Relaxed structures: Im-3m Nb(110) on P-6m2 MoP(10-10)

4 cells of Nb(110) on 3 of MoP(10-10), with [001] along [1-210]; the film is strained by +2.4% and −2.0% in the plane and −0.6% along its normal. The learned potential PET-MAD placed the film on the substrate, for up to three pairs of terminations. DFT then relaxed up to 6 Å on each side of the interface, with the rest of the substrate held and the rest of the film rigid, and the same atoms of each slab alone.

The interface (Mo15Nb20P15), relaxed in r2SCAN+rVV10:
50
Lattice="0 3.2292 0 -9.5399 0 0 0 0 38.4" pbc="T T F"
Mo -6.361 3.227 7.66
Mo -3.181 3.227 7.66
Mo -0.001 3.227 7.66
P -7.951 1.611 8.364
P -4.771 1.611 8.364
P -1.591 1.611 8.364
Mo -6.361 1.614 10.268
Mo -3.181 1.614 10.268
Mo -0.001 1.614 10.268
P -7.953 0.001 11.193
P -4.773 0.001 11.193
P -1.593 0.001 11.193
Mo -6.36 0 13.06
Mo -3.18 0 13.06
Mo 0 0 13.06
P -7.95 1.615 13.992
P -4.77 1.615 13.992
P -1.59 1.615 13.992
Mo -6.36 1.614 15.811
Mo -3.151 1.614 15.868
Mo -0.03 1.614 15.867
P -8.018 3.229 16.73
P -4.702 3.229 16.73
P -1.59 3.229 16.923
Mo -6.36 3.228 18.423
Mo -9.508 3.228 18.764
Mo -3.212 3.228 18.764
P -7.734 1.614 19.563
P -4.986 1.614 19.563
P -1.59 1.614 19.757
Nb -6.361 3.229 21.4
Nb -8.884 1.614 21.663
Nb -3.837 1.614 21.663
Nb -1.591 3.228 21.696
Nb -6.36 1.614 23.886
Nb -1.59 1.614 24.021
Nb -8.719 3.228 23.975
Nb -4.002 3.228 23.975
Nb -8.744 1.614 26.23
Nb -3.974 1.614 26.23
Nb -6.359 3.228 26.23
Nb -1.589 3.228 26.23
Nb -6.36 1.612 28.56
Nb -1.59 1.612 28.56
Nb -8.745 3.227 28.56
Nb -3.975 3.227 28.56
Nb -8.744 1.608 30.773
Nb -3.974 1.608 30.773
Nb -6.359 3.222 30.773
Nb -1.589 3.222 30.773

The strained slab of Im-3m Nb(110) alone (Nb20), relaxed in r2SCAN+rVV10:
20
Lattice="0 3.2292 0 -9.5399 0 0 0 0 22.4" pbc="T T F"
Nb -8.744 1.599 6.681
Nb -3.974 1.599 6.681
Nb -6.357 3.213 6.681
Nb -1.587 3.214 6.682
Nb -6.358 1.601 8.897
Nb -1.588 1.602 8.897
Nb -8.743 3.216 8.897
Nb -3.973 3.216 8.897
Nb -8.743 1.605 11.204
Nb -3.973 1.605 11.204
Nb -6.358 3.219 11.204
Nb -1.588 3.219 11.204
Nb -6.359 1.603 13.533
Nb -1.589 1.603 13.533
Nb -8.744 3.218 13.533
Nb -3.974 3.218 13.533
Nb -8.743 1.599 15.746
Nb -3.973 1.599 15.746
Nb -6.358 3.213 15.746
Nb -1.588 3.213 15.746
